Relaxed structures: Na4SrCS

In Na4SrCS, every Na atom was replaced by Li, K or Ag. Each began in the structure of Na4SrCS, and the atoms and the lattice relaxed within its symmetry.

Ag4SrCS (P-6m2), held on the lattice of Na4SrCS, relaxed in PBEsol (VASP):
{"group": "P-6m2", "cell": {"a": 4.708, "c": 8.492}, "sites": [["Ag", "2h", "1/3", "2/3", 0.2852], ["Ag", "2i", "2/3", "1/3", 0.2467], ["C", "1f", "2/3", "1/3", 0.5], ["S", "1c", "1/3", "2/3", 0], ["Sr", "1b", 0, 0, 0.5]]}
